Relaxed surfaces of InGeTe3 (R-3)

Miller indices refer to the conventional cell with roughly a = 7.0 Å, c = 20.8 Å. A slab's termination, or an adsorbate's site, needn't be the most stable one. Unless it was free, the lattice is the bulk crystal's, which may come from another functional.

A (0001) slab (4 Ge, 4 In and 12 Te atoms), relaxed in r2SCAN+rVV10:
20
Lattice="7.0358 0 0 -3.5179 6.0932 0 0 0 24.9979" pbc="T T F"
Te 2.456 0.005 6.933
Te 5.804 2.124 6.933
Te 2.294 3.964 6.933
Ge 0 0 7.667
In 0 4.062 8.842
In 3.518 2.031 8.853
Ge 0 0 10.074
Te 1.226 2.138 10.777
Te -2.279 3.962 10.777
Te 1.053 6.086 10.777
Te 2.279 0.1 14.221
Te 5.809 1.924 14.221
Te 2.465 4.069 14.221
Ge 0 4.062 14.924
In 3.518 2.031 16.145
In 0 0 16.156
Ge 0 4.062 17.331
Te 4.742 0.098 18.064
Te 1.232 1.938 18.064
Te 4.58 4.057 18.064

A (10-17) slab (8 Ge, 8 In and 24 Te atoms), relaxed in r2SCAN+rVV10:
40
Lattice="7.0358 0 0 -3.5179 15.7932 0 0 0 27.5651" pbc="T T F"
Te -2.015 14.36 7.052
Te 4.839 0.89 7.743
Ge 0.219 0.327 8.436
Te 1.354 2.634 8.783
In 0.083 14.375 8.924
Te 4.804 4.482 9.658
Te 2.155 12.914 10.172
In 3.577 1.898 10.49
Te 1.107 6.348 10.618
Ge 3.45 15.104 10.599
Ge 3.566 6.059 11.286
In 0.071 3.657 11.35
Te -1.162 14.937 11.457
Te 4.752 8.305 11.636
Te 5.812 1.042 12.145
Te 1.212 9.899 12.528
Te 2.309 2.741 13.075
In -0.012 7.307 13.281
Ge 3.541 4.968 13.435
Te -2.497 11.841 13.536
Te -1.021 4.615 14.029
Ge -0.023 11.487 14.13
In 3.53 9.148 14.284
Te 1.208 13.714 14.49
Te 2.306 6.556 15.037
Te -2.294 15.413 15.42
Te -1.235 8.15 15.929
Te 4.68 1.519 16.108
In 3.447 12.799 16.215
Ge -0.048 10.397 16.279
Te 2.411 10.107 16.947
Ge 0.068 1.352 16.966
In -0.059 14.558 17.075
Te 1.363 3.542 17.393
Te -1.286 11.973 17.907
In 3.434 2.08 18.641
Te 2.163 13.821 18.782
Ge 6.816 0.335 19.129
Te -1.321 15.566 19.822
Te 5.533 2.095 20.513

A (0001) slab (6 Ge, 6 In and 18 Te atoms), relaxed in r2SCAN+rVV10 with the first 10 atoms held:
30
Lattice="7.0358 0 0 -3.5179 6.0932 0 0 0 31.8748" pbc="T T F"
Te 2.274 0.091 14.047
Te 5.82 1.924 14.047
Te 2.459 4.078 14.047
Ge 0 4.062 14.74
In 3.518 2.031 15.923
In 0 0 15.952
Ge 0 4.062 17.135
Te 4.734 0.107 17.828
Te 1.244 1.94 17.828
Te 4.576 4.046 17.828
Te 2.454 0.004 6.753
Te 5.805 2.123 6.753
Te 2.294 3.966 6.753
Ge 0 0 7.489
In 3.518 2.031 8.669
In 0 4.062 8.66
Ge 0 0 9.897
Te 1.227 2.139 10.596
Te -2.279 3.961 10.596
Te 1.052 6.087 10.596
Te -1.052 2.038 21.278
Te 2.279 4.163 21.278
Te -1.227 5.985 21.278
Ge 3.518 2.031 21.977
In 0 0 23.206
In 0 4.062 23.215
Ge 3.518 2.031 24.385
Te 1.064 2.027 25.122
Te -2.294 4.159 25.122
Te 1.231 6.001 25.122
